Relaxed structures from a DFT study of an adlayer of CH3C on Co/Si-terminated CoSi2(110)

They can include metastable forms and reference structures, such as a clean host or a free molecule. Learned potentials proposed many of the starting structures, and made any amorphous part.

A slab (C24Co30H36Si60), relaxed in rev-vdW-DF2 with the first 54 atoms held:
150
Lattice="11.3475 0 0 -3.7825 10.6985 0 0 0 25" pbc="T T F"
Co 0 0 6
Si 6.935 0.446 6
Si 9.456 1.337 6
Co 5.043 1.783 6
Si 0.63 2.229 6
Si 3.152 3.12 6
Co -1.261 3.566 6
Si 5.674 4.012 6
Si 8.195 4.904 6
Co 3.783 5.349 6
Si -0.63 5.795 6
Si 1.891 6.687 6
Co -2.522 7.132 6
Si 4.413 7.578 6
Si 6.935 8.47 6
Co 2.522 8.915 6
Si -1.891 9.361 6
Si 0.63 10.253 6
Si 1.261 0.446 7.891
Co 8.195 0.892 7.891
Si 3.783 1.337 7.891
Si 6.304 2.229 7.891
Co 1.891 2.675 7.891
Si 8.826 3.12 7.891
Si 0 4.012 7.891
Co 6.935 4.458 7.891
Si 2.522 4.904 7.891
Si 5.043 5.795 7.891
Co 0.63 6.241 7.891
Si 7.565 6.687 7.891
Si -1.261 7.578 7.891
Co 5.674 8.024 7.891
Si 1.261 8.47 7.891
Si 3.782 9.361 7.891
Co -0.63 9.807 7.891
Si 6.304 10.253 7.891
Co 0 0 9.783
Si 6.935 0.446 9.783
Si 9.456 1.337 9.783
Co 5.043 1.783 9.783
Si 0.63 2.229 9.783
Si 3.152 3.12 9.783
Co -1.261 3.566 9.783
Si 5.674 4.012 9.783
Si 8.195 4.904 9.783
Co 3.783 5.349 9.783
Si -0.63 5.795 9.783
Si 1.891 6.687 9.783
Co -2.522 7.132 9.783
Si 4.413 7.578 9.783
Si 6.935 8.47 9.783
Co 2.522 8.915 9.783
Si -1.891 9.361 9.783
Si 0.63 10.253 9.783
Si 8.641 3.084 11.472
Si 0.117 4.155 11.492
Si 7.377 6.597 11.451
Si -1.067 7.701 11.481
Si 1.263 0.48 11.563
Si 3.726 1.357 11.566
Si 2.518 4.93 11.583
Si 3.837 9.413 11.57
Si 6.347 10.215 11.633
Si 6.138 2.217 11.719
Co 5.66 7.974 11.678
Co 1.894 2.748 11.813
Co 6.851 4.463 11.769
Si 4.889 5.798 11.792
Si 1.397 8.627 11.76
Co 8.062 0.919 11.876
Co 0.724 6.378 11.873
Co -0.66 9.86 11.867
Co -1.028 2.913 12.934
Co -2.316 6.611 12.904
Si 7.446 8.237 13.327
Co 3.173 5.815 13.508
Si 4.309 7.929 13.492
Co -3.516 10.427 13.455
Co 4.072 2.048 13.64
Si 5.754 3.787 13.608
Co 2.982 9.698 13.636
Si 9.451 0.562 13.697
Si 1.099 1.745 13.679
Si 8.468 4.073 13.676
Si -0.357 5 13.707
Si 0.669 9.99 13.716
Si -1.513 8.579 13.842
Si 2.425 3.775 13.927
Si 6.996 1.32 14.071
Si 1.276 7.131 14.063
C 5.964 7.69 14.155
C 10.773 1.607 14.444
C 4.208 4.249 14.481
C 9.369 5.477 14.503
C 5.294 0.691 14.627
C 7.179 3.138 14.701
C 1.207 5.263 14.748
H 6.861 5.777 14.663
C 2.923 7.754 14.672
C 8.146 0.021 14.844
C 0.082 8.461 14.791
C -2.923 9.272 14.791
C 2.411 2.124 14.865
C 6.134 6.516 15.043
H 5.191 6.026 15.242
C 10.592 1.952 15.912
C 4.248 4.136 16.015
C 9.231 5.862 15.958
H 6.539 6.885 16.004
H 9.532 2.083 16.139
C 3.377 7.607 16.123
C 5.213 0.557 16.151
H -0.253 2.896 16.159
C 7.292 3.353 16.222
H 8.196 6.071 16.244
H -1.54 6.762 16.186
C 8.037 9.161 16.241
H 2.299 0.578 16.348
C 2.372 1.677 16.305
H 4.742 3.207 16.316
C 1.109 5.078 16.275
H 4.4 7.974 16.274
C 0.106 8.485 16.326
H 6.975 8.894 16.342
C 4.566 10.529 16.342
H 3.378 6.554 16.429
H 4.254 0.168 16.487
H 3.254 4.122 16.467
H 6.879 4.322 16.53
H 4.803 4.948 16.505
H 2.208 10.596 16.548
H -0.381 1.177 16.596
H 8.338 3.349 16.551
H 1.283 4.041 16.588
H -1.77 5.064 16.637
H 0.116 5.353 16.643
H 5.566 10.143 16.58
H 5.343 1.524 16.651
H 1.054 8.868 16.708
H -0.687 9.123 16.744
H 6.781 2.584 16.814
H 1.821 5.704 16.826
H -0.014 7.487 16.766
H 2.73 8.138 16.836
H -2.728 8.415 16.803
H 3.85 9.832 16.787
H -3.184 10.127 16.757
H 8.23 0.773 16.9
H 3.251 1.968 16.887
H 1.502 2.067 16.852

A slab (C24Co30H36Si60), relaxed in rev-vdW-DF2 with the first 54 atoms held:
150
Lattice="11.3475 0 0 -3.7825 10.6985 0 0 0 25" pbc="T T F"
Co 0 0 6
Si 6.935 0.446 6
Si 9.456 1.337 6
Co 5.043 1.783 6
Si 0.63 2.229 6
Si 3.152 3.12 6
Co -1.261 3.566 6
Si 5.674 4.012 6
Si 8.195 4.904 6
Co 3.783 5.349 6
Si -0.63 5.795 6
Si 1.891 6.687 6
Co -2.522 7.132 6
Si 4.413 7.578 6
Si 6.935 8.47 6
Co 2.522 8.915 6
Si -1.891 9.361 6
Si 0.63 10.253 6
Si 1.261 0.446 7.891
Co 8.195 0.892 7.891
Si 3.783 1.337 7.891
Si 6.304 2.229 7.891
Co 1.891 2.675 7.891
Si 8.826 3.12 7.891
Si 0 4.012 7.891
Co 6.935 4.458 7.891
Si 2.522 4.904 7.891
Si 5.043 5.795 7.891
Co 0.63 6.241 7.891
Si 7.565 6.687 7.891
Si -1.261 7.578 7.891
Co 5.674 8.024 7.891
Si 1.261 8.47 7.891
Si 3.782 9.361 7.891
Co -0.63 9.807 7.891
Si 6.304 10.253 7.891
Co 0 0 9.783
Si 6.935 0.446 9.783
Si 9.456 1.337 9.783
Co 5.043 1.783 9.783
Si 0.63 2.229 9.783
Si 3.152 3.12 9.783
Co -1.261 3.566 9.783
Si 5.674 4.012 9.783
Si 8.195 4.904 9.783
Co 3.783 5.349 9.783
Si -0.63 5.795 9.783
Si 1.891 6.687 9.783
Co -2.522 7.132 9.783
Si 4.413 7.578 9.783
Si 6.935 8.47 9.783
Co 2.522 8.915 9.783
Si -1.891 9.361 9.783
Si 0.63 10.253 9.783
Si 8.577 3.081 11.429
Si 0.181 4.168 11.438
Si -1.081 7.713 11.432
Si 1.414 0.578 11.453
Si 7.337 6.659 11.477
Si 6.091 10.282 11.478
Si 3.768 1.368 11.567
Si 2.546 4.954 11.63
Si 3.789 9.362 11.572
Si 6.139 2.214 11.729
Co 6.847 4.483 11.737
Si 1.387 8.573 11.713
Co 1.898 2.731 11.812
Si 4.914 5.849 11.844
Co 0.67 6.345 11.801
Co 5.666 8.067 11.765
Co -0.609 9.858 11.789
Co 8.051 0.916 11.858
Co -1.015 2.897 12.749
Co -2.278 6.467 12.783
Co -3.52 10.033 12.797
Si 5.826 3.779 13.597
Si 8.521 4.048 13.643
Co 3.25 5.676 13.639
Co 3.109 9.55 13.629
Si 9.672 0.472 13.702
Si 0.963 1.406 13.703
Co 4.087 1.955 13.66
Si -0.301 4.991 13.657
Si 7.315 7.72 13.744
Si -1.51 8.503 13.69
Si 0.75 9.954 13.66
Si 4.696 7.565 13.787
Si 2.367 3.605 13.891
Si 1.302 7.087 13.924
Si 7.105 1.252 14.046
C 10.661 1.869 14.406
C 4.205 4.044 14.399
C -1.907 5.431 14.455
C 2.987 7.68 14.517
C -3.029 9.114 14.484
C 5.379 0.656 14.594
C 7.245 3.107 14.682
C 1.279 5.186 14.706
C 0.09 8.429 14.684
C 2.355 1.95 14.817
C 4.487 10.641 14.793
C 6.038 7.205 14.931
C 10.425 2.358 15.81
C 9.097 5.921 15.838
C -3.335 9.669 15.847
H -0.647 3.412 15.935
C 4.268 4.171 15.917
H 0.78 0.008 15.95
H 8.034 5.777 16.03
H -2.049 6.993 15.963
H 6.936 9.661 16.032
C 5.242 0.513 16.109
H 9.374 2.265 16.076
C 3.023 7.597 16.056
C 7.335 3.268 16.219
C 1.139 5.033 16.233
H 4.81 5.084 16.191
C -0.066 8.486 16.213
C 2.378 1.699 16.312
C 4.731 10.419 16.279
H 4.236 0.228 16.407
H 4.792 3.321 16.372
H 3.286 4.22 16.39
H 3.656 6.776 16.416
C 6.2 7.112 16.43
H 2.442 0.628 16.549
H 8.305 3.66 16.533
H 2.035 7.444 16.491
H 3.414 8.521 16.492
H -0.889 9.152 16.506
H 5.117 9.412 16.477
H 2.135 10.449 16.516
H 5.471 1.456 16.626
H -0.363 1.779 16.563
H 1.135 3.985 16.553
H 6.593 3.967 16.618
H -1.71 5.387 16.64
H 0.203 5.482 16.591
H -0.284 7.501 16.644
H 9.262 0.414 16.688
H 0.827 8.86 16.718
H -2.866 9.099 16.668
H 1.475 2.068 16.822
H 3.228 2.173 16.813
H 7.204 2.316 16.753
H 1.944 5.526 16.784
H 6.213 6.069 16.797
H 7.142 7.547 16.787
H 3.836 10.55 16.902
H 5.395 7.604 16.993

A slab (C26Co30H39Si60), relaxed in rev-vdW-DF2 with the first 54 atoms held:
155
Lattice="11.3475 0 0 -3.7825 10.6985 0 0 0 25" pbc="T T F"
Co 0 0 6
Si 6.935 0.446 6
Si 9.456 1.337 6
Co 5.043 1.783 6
Si 0.63 2.229 6
Si 3.152 3.12 6
Co -1.261 3.566 6
Si 5.674 4.012 6
Si 8.195 4.904 6
Co 3.783 5.349 6
Si -0.63 5.795 6
Si 1.891 6.687 6
Co -2.522 7.132 6
Si 4.413 7.578 6
Si 6.935 8.47 6
Co 2.522 8.915 6
Si -1.891 9.361 6
Si 0.63 10.253 6
Si 1.261 0.446 7.891
Co 8.195 0.892 7.891
Si 3.783 1.337 7.891
Si 6.304 2.229 7.891
Co 1.891 2.675 7.891
Si 8.826 3.12 7.891
Si 0 4.012 7.891
Co 6.935 4.458 7.891
Si 2.522 4.904 7.891
Si 5.043 5.795 7.891
Co 0.63 6.241 7.891
Si 7.565 6.687 7.891
Si -1.261 7.578 7.891
Co 5.674 8.024 7.891
Si 1.261 8.47 7.891
Si 3.782 9.361 7.891
Co -0.63 9.807 7.891
Si 6.304 10.253 7.891
Co 0 0 9.783
Si 6.935 0.446 9.783
Si 9.456 1.337 9.783
Co 5.043 1.783 9.783
Si 0.63 2.229 9.783
Si 3.152 3.12 9.783
Co -1.261 3.566 9.783
Si 5.674 4.012 9.783
Si 8.195 4.904 9.783
Co 3.783 5.349 9.783
Si -0.63 5.795 9.783
Si 1.891 6.687 9.783
Co -2.522 7.132 9.783
Si 4.413 7.578 9.783
Si 6.935 8.47 9.783
Co 2.522 8.915 9.783
Si -1.891 9.361 9.783
Si 0.63 10.253 9.783
Si 1.259 0.511 11.52
Si -1.211 7.644 11.53
Si 3.911 9.375 11.512
Si 3.756 1.379 11.556
Si 6.254 2.201 11.638
Si 8.871 3.083 11.599
Si 0.024 4.067 11.607
Si 5.102 5.654 11.617
Si 6.347 10.157 11.607
Co 7.022 4.402 11.717
Si 2.574 5.03 11.679
Si 7.655 6.641 11.704
Si 1.337 8.677 11.73
Co 8.191 0.965 11.84
Co 0.664 6.395 11.783
Co 5.593 7.845 11.766
Co 1.871 2.719 11.925
Co -0.709 9.884 12.038
Co -3.408 10.278 13.332
Co -2.388 7.559 13.387
Co 3.038 10.046 13.395
Si 5.335 3.59 13.504
Si 6.992 8.403 13.512
Si 9.632 0.651 13.644
Si -0.437 5.449 13.614
Co 3.918 5.477 13.559
Si 3.859 8.085 13.68
Si 1.584 1.423 13.835
Co 4.032 1.577 13.756
Co -0.183 3.077 13.759
Si 2.244 3.966 13.82
Si 8.363 4.221 13.766
Si 0.872 9.977 13.827
Si 1.155 7.219 13.868
Si 7.149 1.514 14.079
C 5.527 7.619 14.107
C 9.189 5.851 14.296
Si -1.422 9.505 14.38
C -0.153 1.19 14.524
H 6.714 5.855 14.511
C 6.873 3.375 14.598
C 2.807 6.837 14.603
C 8.268 0.121 14.723
C 5.584 0.654 14.679
C 9.69 3.27 14.749
C 3.798 3.515 14.679
C 0.748 4.523 14.776
C 5.821 6.377 14.875
C 0.177 8.53 14.872
C -3.067 8.809 14.881
H 4.987 5.631 14.985
C 2.731 0.564 15.058
C 9.163 6.125 15.799
H 5.991 6.618 15.94
C -0.067 0.957 16.018
H 5.319 9.313 16.019
C 6.706 3.793 16.08
H 8.145 6.312 16.14
H -1.592 7.003 16.051
C 3.096 7.074 16.094
C 4.578 10.121 16.065
H 0.576 0.112 16.184
C 5.755 0.714 16.199
C 9.449 2.965 16.187
C 3.726 3.641 16.199
H 5.74 4.253 16.244
H 8.822 2.064 16.284
C 0.715 4.588 16.284
H 4.164 7.199 16.311
C 7.785 8.659 16.325
H 3.63 9.653 16.349
H 7.418 4.567 16.369
H -1.811 5.308 16.418
C 0.253 8.347 16.408
H 10.334 0.742 16.51
H 6.771 1.01 16.488
H 0.41 1.794 16.539
H 2.721 3.399 16.547
H 7.216 7.739 16.488
H 2.616 7.984 16.465
C 2.771 0.643 16.585
H 5.104 1.482 16.62
H 3.931 4.661 16.56
H 7.11 9.454 16.638
H 4.402 2.973 16.739
H 8.883 3.754 16.676
H -0.21 5.005 16.685
H 1.527 5.206 16.675
H 2.749 6.262 16.748
H 0.402 7.294 16.684
H 1.775 10.475 16.73
H 10.348 2.824 16.782
H 6.799 2.979 16.806
H 0.841 3.597 16.75
H 8.631 0.086 16.909
H -0.676 8.668 16.899
H 1.058 8.911 16.895
H 3.733 0.338 16.994
H 2.538 1.627 17.007
H -1.723 10.639 17.042
H -2.738 8.637 17.057

A slab (C26Co30H39Si60), relaxed in rev-vdW-DF2 with the first 54 atoms held:
155
Lattice="11.3475 0 0 -3.7825 10.6985 0 0 0 25" pbc="T T F"
Co 0 0 6
Si 6.935 0.446 6
Si 9.456 1.337 6
Co 5.043 1.783 6
Si 0.63 2.229 6
Si 3.152 3.12 6
Co -1.261 3.566 6
Si 5.674 4.012 6
Si 8.195 4.904 6
Co 3.783 5.349 6
Si -0.63 5.795 6
Si 1.891 6.687 6
Co -2.522 7.132 6
Si 4.413 7.578 6
Si 6.935 8.47 6
Co 2.522 8.915 6
Si -1.891 9.361 6
Si 0.63 10.253 6
Si 1.261 0.446 7.891
Co 8.195 0.892 7.891
Si 3.783 1.337 7.891
Si 6.304 2.229 7.891
Co 1.891 2.675 7.891
Si 8.826 3.12 7.891
Si 0 4.012 7.891
Co 6.935 4.458 7.891
Si 2.522 4.904 7.891
Si 5.043 5.795 7.891
Co 0.63 6.241 7.891
Si 7.565 6.687 7.891
Si -1.261 7.578 7.891
Co 5.674 8.024 7.891
Si 1.261 8.47 7.891
Si 3.782 9.361 7.891
Co -0.63 9.807 7.891
Si 6.304 10.253 7.891
Co 0 0 9.783
Si 6.935 0.446 9.783
Si 9.456 1.337 9.783
Co 5.043 1.783 9.783
Si 0.63 2.229 9.783
Si 3.152 3.12 9.783
Co -1.261 3.566 9.783
Si 5.674 4.012 9.783
Si 8.195 4.904 9.783
Co 3.783 5.349 9.783
Si -0.63 5.795 9.783
Si 1.891 6.687 9.783
Co -2.522 7.132 9.783
Si 4.413 7.578 9.783
Si 6.935 8.47 9.783
Co 2.522 8.915 9.783
Si -1.891 9.361 9.783
Si 0.63 10.253 9.783
Si 5.122 5.844 11.531
Si -1.229 7.599 11.499
Si 6.174 10.282 11.502
Si 1.24 0.418 11.625
Si 3.727 1.325 11.568
Si 6.147 2.309 11.628
Si 2.553 5.05 11.613
Si 7.662 6.633 11.626
Si 3.82 9.301 11.597
Si 8.885 3.021 11.675
Si -0.019 3.977 11.661
Si 1.356 8.517 11.666
Co 8.013 0.895 11.844
Co 6.969 4.464 11.773
Co 0.604 6.306 11.827
Co -0.634 9.791 11.816
Co 1.916 2.753 11.858
Co 5.785 8.044 11.856
Co 7.447 10.044 13.278
Si 5.7 3.866 13.647
Co 4.528 5.958 13.634
Co 2.988 9.536 13.629
Si 9.204 0.493 13.684
Si 6.711 1.403 13.745
Si 1.045 1.77 13.685
Co 4.126 1.876 13.676
Si 8.32 4.207 13.694
Si -0.324 5.166 13.748
Co -1.497 7.438 13.684
Si 7.406 7.656 13.747
Si 0.733 9.703 13.67
Si 2.556 4.211 13.752
Si 1.49 6.978 13.889
Si -1.664 10.076 13.852
Si 4.894 8.268 13.979
Co -1.005 2.994 14.148
C 10.797 1.024 14.432
C 9.327 5.685 14.435
C 3.174 7.538 14.403
C 5.338 0.454 14.564
C 4.133 3.976 14.638
C 2.496 1.06 14.693
C 7.102 3.087 14.666
C 1.275 5.26 14.717
C 0.196 8.178 14.692
C -2.734 8.787 14.667
C 6.013 6.938 14.763
C 4.583 9.97 14.8
C -1.027 3.196 15.796
C 10.797 0.581 15.884
C 9.162 5.705 15.941
C 3.257 7.289 15.915
H 6.873 10.208 15.926
C 5.192 0.327 16.072
H 3.439 6.224 16.071
C 2.446 1.36 16.194
C 7.314 2.892 16.157
C 4.253 3.868 16.151
C 1.239 4.984 16.214
H 6.598 5.463 16.238
H 8.358 6.377 16.216
C 6.16 6.467 16.197
C 0.145 8.265 16.207
C -2.852 8.788 16.196
H 8.357 2.579 16.288
H 8.869 4.73 16.343
C 4.45 10.053 16.314
H 0.454 10.58 16.335
H 0.356 0.824 16.429
H 9.959 1.01 16.433
H 1.735 2.167 16.423
H 4.927 3.059 16.444
H 1.142 3.91 16.393
H 4.084 7.805 16.399
H -1.293 6.033 16.482
H 2.351 7.538 16.476
H 7.459 8.698 16.539
H 2.181 10.401 16.523
H 5.227 1.29 16.592
H 3.404 1.708 16.572
H 6.699 2.109 16.604
H 3.293 3.683 16.634
H 4.667 4.768 16.608
H -2.3 7.963 16.647
H 1.095 8.6 16.638
H -0.594 8.983 16.573
H 8.141 0.388 16.676
H 0.393 5.468 16.708
H 5.215 6.413 16.738
H -0.082 7.304 16.686
H 3.565 9.524 16.678
H -2.463 9.702 16.651
H 2.184 0.505 16.834
H 7.16 3.799 16.761
H 2.127 5.313 16.758
H 6.787 7.116 16.823
H 5.299 9.595 16.851
C -0.884 3.139 17.279
H 0.051 2.653 17.598
H -0.876 4.156 17.698
H 9.632 2.6 17.764

A slab (C26Co30H39Si60), relaxed in rev-vdW-DF2 with the first 54 atoms held:
155
Lattice="11.3475 0 0 -3.7825 10.6985 0 0 0 25" pbc="T T F"
Co 0 0 6
Si 6.935 0.446 6
Si 9.456 1.337 6
Co 5.043 1.783 6
Si 0.63 2.229 6
Si 3.152 3.12 6
Co -1.261 3.566 6
Si 5.674 4.012 6
Si 8.195 4.904 6
Co 3.783 5.349 6
Si -0.63 5.795 6
Si 1.891 6.687 6
Co -2.522 7.132 6
Si 4.413 7.578 6
Si 6.935 8.47 6
Co 2.522 8.915 6
Si -1.891 9.361 6
Si 0.63 10.253 6
Si 1.261 0.446 7.891
Co 8.195 0.892 7.891
Si 3.783 1.337 7.891
Si 6.304 2.229 7.891
Co 1.891 2.675 7.891
Si 8.826 3.12 7.891
Si 0 4.012 7.891
Co 6.935 4.458 7.891
Si 2.522 4.904 7.891
Si 5.043 5.795 7.891
Co 0.63 6.241 7.891
Si 7.565 6.687 7.891
Si -1.261 7.578 7.891
Co 5.674 8.024 7.891
Si 1.261 8.47 7.891
Si 3.782 9.361 7.891
Co -0.63 9.807 7.891
Si 6.304 10.253 7.891
Co 0 0 9.783
Si 6.935 0.446 9.783
Si 9.456 1.337 9.783
Co 5.043 1.783 9.783
Si 0.63 2.229 9.783
Si 3.152 3.12 9.783
Co -1.261 3.566 9.783
Si 5.674 4.012 9.783
Si 8.195 4.904 9.783
Co 3.783 5.349 9.783
Si -0.63 5.795 9.783
Si 1.891 6.687 9.783
Co -2.522 7.132 9.783
Si 4.413 7.578 9.783
Si 6.935 8.47 9.783
Co 2.522 8.915 9.783
Si -1.891 9.361 9.783
Si 0.63 10.253 9.783
Si 1.242 0.492 11.543
Si 3.766 1.352 11.523
Si 6.365 2.261 11.517
Si 2.405 4.839 11.478
Si 7.541 6.622 11.506
Si 5.154 5.783 11.574
Si 3.8 9.383 11.552
Si 8.889 3.062 11.704
Si 0.001 3.941 11.656
Co 6.996 4.445 11.71
Si -1.263 7.576 11.668
Co 5.61 7.998 11.686
Si 6.389 10.224 11.655
Co 0.67 6.335 11.827
Si 1.336 8.598 11.752
Co 8.185 0.878 11.896
Co 1.904 2.692 11.928
Co -0.695 9.847 11.93
Co 3.381 6.118 12.935
Si 7.146 8.263 13.184
Co 8.825 6.566 13.327
C 5.045 5.092 13.368
Co -3.234 10.257 13.468
Co 2.935 9.761 13.587
Co 3.771 1.359 13.708
Si 7.903 4.064 13.712
Si -0.489 5.091 13.663
Si 4.573 8.358 13.672
Si 9.589 0.592 13.763
Si 6.644 1.354 13.765
Si 1.448 1.609 13.82
Si 4.968 3.31 13.912
Si 2.356 4.244 13.87
Si 0.64 9.807 13.862
Si 1.35 6.996 14.023
Si -1.548 8.708 13.979
Co 9.827 2.993 14.431
C 3.091 7.591 14.514
C 2.304 0.022 14.568
C 9.23 5.022 14.632
C 5.629 5.71 14.629
H 5.66 6.815 14.61
C 5.418 0.37 14.739
C -0.223 1.392 14.664
C 6.673 3.019 14.692
C 8.145 8.18 14.69
C 4.791 9.971 14.668
C 1.007 5.245 14.788
C 0.11 8.251 14.801
C 3.423 3.127 14.942
H 6.671 5.44 14.864
H 5.026 5.434 15.508
C 9.136 5.609 16.034
H -1.815 6.622 16.028
C 3.333 7.264 16.003
C -0.181 0.883 16.106
C 9.616 2.829 16.061
C 7.608 8.13 16.107
C -1.32 10.684 16.092
C 6.73 3.134 16.211
C 0.878 4.808 16.246
H 3.157 6.191 16.168
C 4.636 10.023 16.176
H -3.51 10.599 16.175
C 5.602 0.339 16.253
H 0.663 3.729 16.289
H 6.911 7.291 16.255
C 0.109 8.069 16.343
H 7.032 9.032 16.324
H -0.305 10.401 16.35
H 8.098 5.668 16.38
H 4.356 7.466 16.353
H 8.343 0.364 16.532
H 10.164 0.773 16.515
C 3.413 3.122 16.462
H 6.879 4.176 16.531
H 3.737 9.512 16.518
H 6.521 0.831 16.566
H 2.269 0.944 16.586
H 7.559 2.546 16.619
H 0.433 7.064 16.619
H -1.955 9.933 16.58
H 1.888 10.012 16.63
H 5.817 2.798 16.701
H 2.648 7.795 16.681
H 5.472 9.561 16.726
H 4.789 0.823 16.801
H 0.385 1.548 16.775
H 1.788 5 16.827
H -1.654 5.072 16.797
H 0.067 5.307 16.78
H -0.885 8.204 16.788
H 4.077 2.362 16.883
H 2.424 2.926 16.896
H 3.755 4.09 16.876
H 8.38 8.047 16.886
H 0.77 8.755 16.881
C 9.662 2.915 17.54
H -0.69 3.188 17.935
H 8.937 3.664 17.89
H 9.36 1.961 18.002

A slab (C26Co30H39Si60), relaxed in rev-vdW-DF2 with the first 54 atoms held:
155
Lattice="11.3475 0 0 -3.7825 10.6985 0 0 0 25" pbc="T T F"
Co 0 0 6
Si 6.935 0.446 6
Si 9.456 1.337 6
Co 5.043 1.783 6
Si 0.63 2.229 6
Si 3.152 3.12 6
Co -1.261 3.566 6
Si 5.674 4.012 6
Si 8.195 4.904 6
Co 3.783 5.349 6
Si -0.63 5.795 6
Si 1.891 6.687 6
Co -2.522 7.132 6
Si 4.413 7.578 6
Si 6.935 8.47 6
Co 2.522 8.915 6
Si -1.891 9.361 6
Si 0.63 10.253 6
Si 1.261 0.446 7.891
Co 8.195 0.892 7.891
Si 3.783 1.337 7.891
Si 6.304 2.229 7.891
Co 1.891 2.675 7.891
Si 8.826 3.12 7.891
Si 0 4.012 7.891
Co 6.935 4.458 7.891
Si 2.522 4.904 7.891
Si 5.043 5.795 7.891
Co 0.63 6.241 7.891
Si 7.565 6.687 7.891
Si -1.261 7.578 7.891
Co 5.674 8.024 7.891
Si 1.261 8.47 7.891
Si 3.782 9.361 7.891
Co -0.63 9.807 7.891
Si 6.304 10.253 7.891
Co 0 0 9.783
Si 6.935 0.446 9.783
Si 9.456 1.337 9.783
Co 5.043 1.783 9.783
Si 0.63 2.229 9.783
Si 3.152 3.12 9.783
Co -1.261 3.566 9.783
Si 5.674 4.012 9.783
Si 8.195 4.904 9.783
Co 3.783 5.349 9.783
Si -0.63 5.795 9.783
Si 1.891 6.687 9.783
Co -2.522 7.132 9.783
Si 4.413 7.578 9.783
Si 6.935 8.47 9.783
Co 2.522 8.915 9.783
Si -1.891 9.361 9.783
Si 0.63 10.253 9.783
Si 1.272 0.457 11.539
Si 3.756 1.342 11.53
Si 6.333 2.269 11.545
Si 2.416 4.828 11.476
Si 7.54 6.628 11.496
Si 0 3.98 11.627
Si 5.148 5.806 11.559
Si -1.253 7.523 11.622
Si 3.803 9.389 11.556
Si 8.866 3.074 11.7
Co 6.977 4.462 11.736
Co 5.622 8.014 11.694
Si 1.35 8.598 11.745
Si 6.413 10.233 11.678
Co 0.711 6.341 11.817
Co 8.171 0.892 11.923
Co 1.873 2.684 11.91
Co -0.671 9.82 11.982
Co 3.398 6.088 12.941
Si 7.179 8.271 13.186
C 5.111 5.086 13.341
Co 8.826 6.459 13.323
Co -2.927 10.115 13.48
Co 2.963 9.755 13.602
Co 3.734 1.334 13.732
Si 1.231 1.653 13.747
Si 7.893 4.067 13.729
Si -0.511 5.047 13.671
Si 4.592 8.347 13.68
Si 9.582 0.59 13.793
Si 6.691 1.336 13.796
Si 0.692 9.764 13.843
Si 5.013 3.308 13.878
Si 2.363 4.208 13.852
Si -1.49 8.383 13.895
Si 1.384 6.972 14.02
C 3.115 7.573 14.526
C 2.267 0.304 14.567
Co 9.746 3.038 14.575
C 5.648 5.711 14.619
H 5.692 6.815 14.596
C 5.408 0.368 14.738
C -0.358 1.532 14.73
C 6.678 3.005 14.71
C 9.214 5.018 14.68
C 8.178 8.158 14.691
C 4.816 9.956 14.689
C 1.01 5.223 14.773
C 0.136 8.241 14.822
C 3.484 3.122 14.903
H 6.679 5.437 14.897
H 5.007 5.442 15.473
C 3.355 7.245 16.015
C -1.285 10.676 16.023
C -0.165 0.946 16.128
C 9.121 5.612 16.079
H -1.793 6.61 16.089
C 7.658 8.159 16.112
H -3.47 10.673 16.103
C 5.628 0.313 16.248
C 9.522 2.807 16.192
C 6.684 3.148 16.227
C 0.864 4.8 16.237
H 3.164 6.176 16.187
C 4.689 10.002 16.201
H -0.269 10.351 16.214
H 0.616 3.729 16.29
H 6.907 7.37 16.274
H 7.147 9.101 16.32
C 3.4 3.062 16.413
H 8.079 5.708 16.404
H 4.382 7.435 16.362
C 0.141 8.064 16.36
H -1.936 9.883 16.407
H 6.536 0.835 16.549
H 6.793 4.199 16.535
H 8.397 0.342 16.559
H 10.227 0.799 16.631
H 0.491 7.071 16.647
H 3.799 9.485 16.56
H 1.968 9.981 16.598
H 2.336 0.856 16.661
H 7.52 2.591 16.669
H 5.769 2.788 16.694
H 2.68 7.79 16.693
H 5.538 9.541 16.729
H 4.81 0.747 16.834
H 0.448 1.597 16.771
H 4.041 2.286 16.842
H 2.388 2.861 16.787
H -1.707 5.044 16.848
H 1.775 4.973 16.822
H 0.06 5.325 16.758
H -0.854 8.187 16.805
H 3.723 4.016 16.874
H 8.426 8.036 16.888
H 0.788 8.775 16.882
C 9.629 2.896 17.666
H -0.706 3.159 18.021
H 8.928 3.662 18.033
H 9.326 1.951 18.148
